Relaxed surfaces of Sn5Se7 (C2/m)

Miller indices refer to the conventional cell with roughly a = 13.5 Å, b = 4.1 Å, c = 12.7 Å, beta = 104.0°. A slab's termination, or an adsorbate's site, needn't be the most stable one. Unless it was free, the lattice is the bulk crystal's, which may come from another functional.

A (001) slab with Se5Sn4 beyond the crystal's formula (12 Se and 9 Sn atoms), relaxed in r2SCAN+rVV10:
21
Lattice="4.0116 0 0 -2.0058 6.6109 0 0 0 34.0758" pbc="T T F"
Se 0 3.387 6.799
Sn 2.006 1.532 7.179
Se 2.006 5.924 8.824
Sn 0 4.143 9.354
Se 2.006 2.302 9.822
Sn 0 0.142 11.487
Se 0 4.886 11.937
Se 0 0.725 14.492
Sn 2.006 2.671 14.842
Se 0 4.745 16.599
Sn 0 0 17.038
Se 2.006 1.866 17.477
Sn 0 3.94 19.234
Se 2.006 5.886 19.584
Se 2.006 1.725 22.139
Sn 2.006 6.469 22.589
Se 0 4.309 24.254
Sn 2.006 2.468 24.722
Se 0 0.687 25.252
Sn 0 5.079 26.897
Se 2.006 3.224 27.277

A (001) slab with Se4Sn3 beyond the crystal's formula (11 Se and 8 Sn atoms), relaxed in r2SCAN+rVV10:
19
Lattice="4.0116 0 0 -2.0058 6.6109 0 0 0 31.5021" pbc="T T F"
Se 0 0.719 7.115
Sn 2.006 2.59 7.523
Se 0 4.751 9.262
Sn 2.006 6.586 9.651
Se 2.006 1.813 10.155
Sn 0 3.919 11.942
Se 2.006 5.832 12.257
Se 2.006 1.947 14.086
Sn 0 0.313 15.003
Se 0 5.086 15.751
Sn 2.006 3.249 16.499
Se 0 1.615 17.416
Se 2.006 4.341 19.245
Sn 0 6.254 19.56
Se 0 1.749 21.347
Sn 2.006 3.587 21.851
Se 0 5.422 22.24
Sn 0 0.971 23.979
Se 2.006 2.843 24.387

A (001) slab with SeSn beyond the crystal's formula (22 Se and 16 Sn atoms), relaxed in r2SCAN+rVV10:
38
Lattice="4.0116 0 0 0 13.2218 0 0 0 34.0758" pbc="T T F"
Se 2.006 9.309 7.291
Sn 0 7.504 7.902
Se 0 12.084 9.138
Se 2.006 5.095 9.201
Sn 2.006 10.33 9.751
Sn 0 3.538 10.247
Se 0 8.542 10.478
Se 2.006 1.534 11.306
Sn 2.006 6.465 11.736
Sn 0 12.936 11.689
Se 2.006 11.162 12.36
Se 0 4.798 12.647
Se 0 0.587 14.404
Sn 2.006 2.536 14.459
Se 2.006 7.57 14.523
Sn 0 9.451 15.038
Se 0 4.795 16.46
Se 2.006 11.368 16.769
Sn 0 0 17.038
Sn 2.006 6.611 17.038
Se 2.006 1.854 17.307
Se 0 8.427 17.615
Sn 0 3.771 19.037
Se 2.006 5.651 19.553
Sn 2.006 10.685 19.617
Se 0 12.635 19.672
Se 0 8.424 21.428
Se 2.006 2.06 21.715
Sn 2.006 6.757 22.34
Sn 0 0.286 22.387
Se 2.006 11.688 22.769
Se 0 4.68 23.598
Sn 0 9.684 23.829
Sn 2.006 2.892 24.325
Se 0 1.138 24.937
Se 2.006 8.127 24.875
Sn 0 5.718 26.174
Se 2.006 3.913 26.784

A (001) slab with Se3Sn4 beyond the crystal's formula (10 Se and 9 Sn atoms), relaxed in r2SCAN+rVV10:
19
Lattice="4.0116 0 0 -2.0058 6.6109 0 0 0 34.0758" pbc="T T F"
Sn 2.006 0.826 8.321
Se 2.006 5.661 8.824
Sn 0 3.492 9.907
Se 2.006 1.816 10.855
Sn 2.006 6.319 11.788
Se 0 4.511 12.383
Se 0 0.798 14.462
Sn 2.006 2.745 14.834
Se 0 4.752 16.582
Sn 0 0 17.038
Se 2.006 1.858 17.494
Sn 0 3.866 19.242
Se 2.006 5.813 19.614
Se 2.006 2.1 21.693
Sn 0 0.292 22.287
Se 0 4.794 23.221
Sn 2.006 3.119 24.169
Se 0 0.95 25.252
Sn 0 5.784 25.755

A (001) slab with Se3Sn3 beyond the crystal's formula (24 Se and 18 Sn atoms), relaxed in r2SCAN+rVV10:
42
Lattice="4.0116 0 0 0 13.2218 0 0 0 39.4116" pbc="T T F"
Sn 2.006 4.838 7.644
Se 0 3.156 8.32
Se 2.006 6.022 10.176
Sn 0 4.207 10.922
Se 2.006 2.171 11.827
Se 0 8.831 11.983
Sn 0 0.425 12.823
Sn 2.006 7.185 12.85
Se 0 5.414 13.706
Se 2.006 11.804 13.845
Sn 2.006 3.405 14.424
Sn 0 10.001 14.441
Se 0 1.705 15.214
Se 2.006 8.32 15.304
Se 2.006 4.428 17.137
Se 0 10.981 17.127
Sn 2.006 12.906 17.442
Sn 0 6.352 17.57
Se 0 1.73 19.206
Se 2.006 8.305 19.277
Sn 2.006 3.562 19.706
Sn 0 10.173 19.706
Se 2.006 12.041 20.135
Se 0 5.393 20.206
Sn 0 0.772 21.841
Sn 2.006 7.439 21.97
Se 2.006 2.695 22.274
Se 0 9.365 22.285
Se 2.006 12.025 24.108
Se 0 5.419 24.197
Sn 2.006 3.719 24.988
Sn 0 10.345 24.971
Se 2.006 8.541 25.567
Se 0 1.71 25.705
Sn 0 6.699 26.588
Sn 2.006 13.16 26.561
Se 0 11.514 27.429
Se 2.006 4.953 27.585
Sn 0 2.916 28.489
Se 2.006 1.102 29.236
Se 0 3.968 31.092
Sn 2.006 2.286 31.768

A (001) slab with Se6Sn6 beyond the crystal's formula (20 Se and 16 Sn atoms), relaxed in r2SCAN+rVV10:
36
Lattice="4.0116 0 0 0 13.2218 0 0 0 34.0758" pbc="T T F"
Sn 0 7.92 8.721
Se 0 12.362 8.995
Se 2.006 6.059 9.126
Sn 2.006 10.63 9.594
Sn 0 3.482 10.085
Se 2.006 2.044 11.318
Se 0 8.498 11.366
Sn 0 13.1 11.666
Sn 2.006 6.631 11.813
Se 2.006 11.304 12.221
Se 0 4.881 12.412
Se 0 0.663 14.442
Se 2.006 7.521 14.48
Sn 2.006 2.605 14.664
Sn 0 9.479 14.93
Se 0 4.775 16.549
Se 2.006 11.342 16.643
Sn 0 0 17.038
Sn 2.006 6.611 17.038
Se 2.006 1.88 17.433
Se 0 8.447 17.527
Sn 0 3.743 19.146
Sn 2.006 10.616 19.412
Se 2.006 5.7 19.596
Se 0 12.559 19.634
Se 0 8.341 21.664
Se 2.006 1.918 21.855
Sn 2.006 6.591 22.263
Sn 0 0.122 22.409
Se 0 4.723 22.71
Se 2.006 11.178 22.758
Sn 0 9.74 23.991
Sn 2.006 2.592 24.481
Se 2.006 7.163 24.949
Se 0 0.86 25.08
Sn 0 5.302 25.355

A (001) slab with Se3Sn2 beyond the crystal's formula (10 Se and 7 Sn atoms), relaxed in r2SCAN+rVV10:
17
Lattice="4.0116 0 0 -2.0058 6.6109 0 0 0 29.7066" pbc="T T F"
Se 2.006 4.992 7.121
Sn 0 3.447 8.161
Se 2.006 1.558 8.771
Sn 2.006 6.37 9.513
Se 0 4.725 10.492
Se 0 0.83 12.28
Sn 2.006 2.739 12.664
Se 0 4.774 14.382
Sn 0 0 14.853
Se 2.006 1.837 15.324
Sn 0 3.872 17.043
Se 2.006 5.781 17.427
Se 2.006 1.885 19.215
Sn 0 0.241 20.194
Se 0 5.053 20.935
Sn 2.006 3.164 21.546
Se 0 1.619 22.586
